Relaxed point defects in N2C2Be7 (P-4m2)

Each is one defect in a periodic cell, named by the atoms that it adds and removes. Nearby atoms may have rearranged, and its site needn't be the most stable one. Unless it was free, the lattice is the bulk crystal's, which may come from another functional.

One N vacancy (Be112C32N31, net moment 1 μB), relaxed in r2SCAN:
175
Lattice="-11.8862 0 0 0 -11.8862 0 5.9431 5.9431 8.41" pbc="T T T"
N -4.423 -10.355 0.001
N -7.462 -10.343 0.002
N -1.582 -10.333 0.004
N -7.463 -7.463 0
N -4.409 -7.47 0.002
N -1.53 -7.471 0
N -10.355 -4.423 -0.001
N -4.409 -4.409 0
N -1.529 -4.41 0
N -7.471 -1.53 0
N -4.41 -1.529 0
N -1.535 -1.535 0
Be 0.025 -1.14 0.812
Be -0.13 -10.704 0.897
Be -5.923 -10.571 0.913
Be -0.011 -7.26 0.914
Be -5.927 -7.241 0.911
Be -5.936 -4.618 0.912
Be -0.008 -4.623 0.927
Be -5.937 -1.316 0.907
Be -10.368 -8.896 1.013
Be -7.416 -8.884 1.028
Be -4.441 -8.907 1.027
Be -1.506 -8.916 1.025
Be -10.41 -2.97 1.035
Be -7.442 -2.972 1.029
Be -4.437 -2.969 1.024
Be -1.471 -2.946 1.035
Be -2.999 -10.571 1.055
Be -8.777 -10.547 1.108
Be -8.906 -7.238 1.054
Be -2.969 -7.245 1.059
Be -8.92 -4.628 1.059
Be -2.96 -4.622 1.06
Be -8.911 -1.318 1.054
Be -2.97 -1.31 1.054
C -5.939 -8.912 2.041
C 0.009 -8.938 2.012
C -5.942 -2.973 2.037
C -8.91 -8.932 2.07
C -2.973 -8.913 2.092
N -0.005 -5.958 2.145
N -5.942 -5.941 2.143
C -8.916 -2.975 2.089
C -2.969 -2.972 2.09
C -0.002 -3.011 2.06
N -5.944 0 2.142
N -8.916 -5.947 2.196
N -2.971 -5.941 2.199
N -8.918 0.004 2.189
N -2.973 -0.001 2.2
N -0.014 -0.008 2.19
Be -7.42 -5.944 3.045
Be -4.466 -5.942 3.039
Be -1.48 -5.949 3.042
Be 1.473 -5.948 3.036
Be -7.418 -0.004 3.043
Be -4.468 -0.003 3.039
Be 1.471 -0.004 3.05
Be -7.412 -8.921 3.128
Be -4.468 -8.914 3.127
Be -1.476 -8.924 3.12
Be 1.466 -8.924 3.115
Be -5.944 -7.42 3.13
Be 0 -7.423 3.13
Be -5.945 -4.467 3.133
Be -0.003 -4.475 3.144
Be -7.419 -2.976 3.127
Be -4.469 -2.974 3.119
Be -1.472 -2.984 3.127
Be 1.464 -2.983 3.124
Be -5.944 -1.482 3.131
Be -0.006 -1.495 3.111
Be -1.484 -0.008 3.067
Be -5.942 1.475 3.135
Be 0 1.471 3.13
Be -8.916 -7.432 3.182
Be -2.974 -7.43 3.185
Be -8.917 -4.459 3.188
Be -2.972 -4.46 3.187
Be -8.919 -1.494 3.183
Be -2.972 -1.492 3.182
Be -8.921 1.477 3.198
Be -2.973 1.482 3.182
C -7.424 -7.423 4.197
C -4.47 -7.417 4.204
C -1.477 -7.42 4.205
C 1.467 -7.426 4.191
C -7.419 -4.471 4.207
C -4.471 -4.47 4.205
C -1.483 -4.476 4.219
C 1.468 -4.475 4.205
C -7.418 -1.475 4.205
C -4.473 -1.476 4.206
C -1.48 -1.481 4.213
C 1.472 -1.476 4.203
C -7.419 1.47 4.204
C -4.471 1.472 4.205
C -1.474 1.473 4.206
C 1.473 1.472 4.205
Be -7.437 -2.976 5.227
Be -4.466 -2.978 5.212
Be -1.488 -2.973 5.228
Be 1.484 -2.974 5.222
Be -7.436 2.971 5.228
Be -4.462 2.97 5.228
Be -1.487 2.969 5.225
Be 1.484 2.971 5.223
Be -5.951 -7.427 5.343
Be -2.981 -7.419 5.29
Be 2.959 -7.415 5.283
Be -7.438 -5.949 5.299
Be -4.472 -5.944 5.28
Be -1.48 -5.943 5.28
Be 1.468 -5.946 5.266
Be -2.981 -4.477 5.295
Be 2.96 -4.479 5.286
Be -2.978 -1.469 5.282
Be 2.968 -1.476 5.283
Be -7.425 -0.001 5.279
Be -4.468 0.001 5.275
Be -1.476 -0.001 5.28
Be 1.477 -0.002 5.277
Be -2.971 1.475 5.283
Be 2.969 1.474 5.291
Be -0.006 -7.423 5.368
Be -5.947 -4.472 5.36
Be -0.005 -4.47 5.374
Be -5.947 -1.474 5.367
Be -0.001 -1.477 5.365
Be -5.947 1.476 5.371
Be 0.001 1.477 5.371
N -5.951 -5.957 6.22
N -5.939 -2.975 6.221
N -0.004 -2.973 6.214
N -5.944 2.971 6.21
N 0.002 2.972 6.211
N -0.015 -5.948 6.265
C 2.932 -5.945 6.35
C -2.989 -2.967 6.34
C 2.968 -2.973 6.321
N -5.943 -0.001 6.268
N 0.002 0.001 6.267
C -2.97 2.97 6.318
C 2.971 2.974 6.32
C -2.995 -5.934 6.398
C -2.969 0.004 6.369
C 2.97 0.001 6.373
Be -4.604 -2.834 7.302
Be 1.321 2.983 7.35
Be 2.973 -4.467 7.375
Be -2.953 -4.425 7.397
Be -1.295 -2.963 7.356
Be 1.315 -2.977 7.351
Be 4.625 -2.968 7.356
Be -2.941 -1.473 7.382
Be 2.971 -1.499 7.381
Be -2.964 1.502 7.383
Be 2.974 1.506 7.386
Be -4.628 2.945 7.355
Be -1.302 2.974 7.351
Be 4.633 2.973 7.357
Be -2.973 4.438 7.385
Be 2.997 4.472 7.375
Be -4.761 -6.073 7.513
Be -1.317 -5.954 7.496
Be 1.32 -5.951 7.483
Be -4.628 0.02 7.497
Be -1.298 0.016 7.499
Be 1.325 0.007 7.498
Be 4.627 0.006 7.503
Be 4.804 -5.918 7.598
N -4.4 -1.519 8.408
N -1.527 1.534 8.409
N -4.389 4.361 8.406
